Relaxed surfaces of Ca2Ta2O7 (Imma)

Miller indices refer to the conventional cell with roughly a = 7.3 Å, b = 10.2 Å, c = 7.7 Å. A slab's termination, or an adsorbate's site, needn't be the most stable one. Unless it was free, the lattice is the bulk crystal's, which may come from another functional.

A (110) slab (16 Ca, 56 O and 16 Ta atoms), relaxed in r2SCAN with the first 38 atoms held:
88
Lattice="7.375 0 0 -0.2317 12.9049 0 0 0 27.0014" pbc="T T F"
O 5.366 0.823 11.435
O 1.563 7.275 11.435
O 7.268 4.878 11.498
O 3.465 11.331 11.498
Ca -0.037 2.152 12.003
Ca 3.65 2.152 12.003
Ta 1.749 5.378 12.003
Ta 5.436 5.378 12.003
Ca -0.153 8.604 12.003
Ca 3.535 8.604 12.003
Ta 1.633 11.83 12.003
Ta 5.32 11.83 12.003
O 3.604 5.878 12.509
O -0.199 12.33 12.509
O 1.935 3.481 12.571
O 5.507 9.933 12.571
O 5.337 3.739 13.084
O 1.533 10.192 13.084
O 2.437 0.042 13.501
O 6.008 6.494 13.501
O 1.368 5.747 13.918
O 4.94 12.2 13.918
O 7.045 2.146 14.43
O 3.242 8.598 14.43
O 4.14 1.846 14.493
O 0.336 8.299 14.493
Ca 0.002 0.001 14.998
Ta 3.69 0.001 14.998
Ca 1.788 3.228 14.998
Ta 5.476 3.228 14.998
Ta -0.113 6.454 14.998
Ca 3.574 6.454 14.998
Ta 1.672 9.68 14.998
Ca 5.36 9.68 14.998
O 6.812 4.609 15.504
O 3.008 11.061 15.504
O 3.906 4.309 15.566
O 0.103 10.762 15.566
O 5.749 10.636 7.646
O 1.378 9.943 8.053
O 5.235 3.269 8.293
O 4.209 6.013 8.385
O 0.344 12.74 8.38
O 2.429 2.893 8.465
O 6.95 6.465 8.535
O 3.446 0.263 8.722
Ta -0.164 10.774 8.738
Ca 3.677 10.831 8.828
Ta 3.82 4.245 8.94
Ca 1.54 7.823 9.036
Ca 5.724 0.899 9.116
Ta 1.801 1.105 9.113
Ca 0.12 4.261 9.087
Ta 5.47 7.508 9.15
O 3.848 8.574 9.351
O 6.75 8.898 9.551
O 0.179 2.139 9.726
O 2.199 4.97 10.101
O 5.788 11.53 10.116
O 0.983 10.901 10.506
O 4.66 4.139 10.648
O 2.035 0.774 10.983
O 5.469 7.071 10.963
O 5.659 7.253 15.92
O 2.087 0.78 16.068
O 5.158 0.102 16.354
O 0.948 6.47 16.553
O 5.583 2.634 16.914
O 1.725 9.117 16.872
O 1.813 3.066 17.424
O 3.488 7.009 17.401
O 5.107 9.418 17.423
Ta 5.367 7.493 17.744
Ta 1.873 1.131 17.936
Ca 0.054 4.513 17.858
Ca 3.542 4.619 17.912
Ca 7.17 10.455 17.921
Ta 5.473 0.893 18.047
Ca 3.285 10.536 18.136
Ta 1.69 7.525 18.284
O 1.57 12.174 18.273
O 5.567 5.715 18.403
O -0.015 1.327 18.451
O 7.125 8.06 18.495
O 3.69 1.387 18.682
O 5.375 12.09 18.715
O 1.699 5.779 18.986
O 2.517 8.738 19.378

A (130) slab (16 Ca, 56 O and 16 Ta atoms), relaxed in r2SCAN with the first 39 atoms held:
88
Lattice="7.4899 0 0 -3.745 12.1678 0 0 0 28.753" pbc="T T F"
O 3.233 3.606 11.859
Ta 0 1.108 12.03
Ca 3.745 1.108 12.03
Ca -1.872 7.192 12.03
Ta 1.872 7.192 12.03
O 0.511 10.777 12.202
O 3.233 11.414 12.502
O 5.474 4.846 12.705
O 2.543 8.851 12.812
O 1.729 0.688 12.92
O 3.233 6.288 13.123
O 0.511 6.925 13.423
Ca 0 4.427 13.594
Ta 3.745 4.427 13.594
Ca -1.872 10.51 13.594
Ta 1.872 10.51 13.594
O -0.511 1.928 13.766
O 4.256 2.566 14.066
O -1.729 8.165 14.269
O 4.946 0.002 14.376
O 2.016 4.007 14.484
O 0.511 9.606 14.687
O 3.233 10.244 14.987
Ca 1.872 1.662 15.158
Ta 5.617 1.662 15.158
Ta 0 7.745 15.158
Ca 3.745 7.745 15.158
O 4.256 5.247 15.33
O -0.511 5.884 15.63
O -2.016 11.484 15.833
O 6.288 3.321 15.941
O 1.729 7.326 16.048
O 6.978 0.758 16.251
O 4.256 1.395 16.551
Ca 1.872 4.98 16.723
Ta 5.617 4.98 16.723
Ca 0 11.064 16.723
Ta 3.745 11.064 16.723
O -0.511 8.566 16.894
O 0.751 0.435 7.65
O 2.603 6.892 7.985
O 3.826 0.558 8.109
Ta 2.133 0.346 8.807
Ca 6.027 0.331 8.828
Ca 0.492 6.358 8.818
O 0.751 4.147 8.936
O -1.787 6.578 8.99
Ta 3.865 6.395 9.179
O -1.228 10.658 9.358
O 3.644 4.571 9.515
O 1.636 10.472 9.782
O 2.504 1.921 9.959
O 0.58 0.202 10.33
Ta 1.855 3.681 10.334
Ta 0.016 9.877 10.59
O 3.537 7.507 10.697
O 0.544 8.024 10.669
Ca 3.832 10.081 10.678
Ca 5.478 3.666 10.771
O 5.758 1.461 11.04
O 1.495 5.624 10.982
O 0.415 3.06 11.499
O -1.679 9.379 11.561
O 1.985 2.699 17.124
O 4.33 9.098 17.108
O 2.052 10.526 17.506
O 4.18 4.235 17.81
O -0.248 4.504 17.928
O -1.805 6.437 18.011
Ta 3.487 2.016 18.295
Ca 0.015 2.123 18.287
Ca 2.047 8.377 18.251
O -3.107 11.96 18.258
Ta -1.909 8.563 18.548
O 3.45 0.129 18.589
O 1.81 5.91 19.081
O 5.149 2.121 19.22
Ta -0.105 5.952 19.244
O -0.163 7.869 19.36
O -1.688 10.157 19.396
O 4.107 7.855 19.47
O 2.028 1.911 19.615
Ca 4.097 5.621 19.721
Ta -1.938 12.094 20.066
Ca 5.265 0.125 20.339
O -1.104 5.346 20.599
O 0.131 0.045 20.834
O -0.552 11.987 21.257
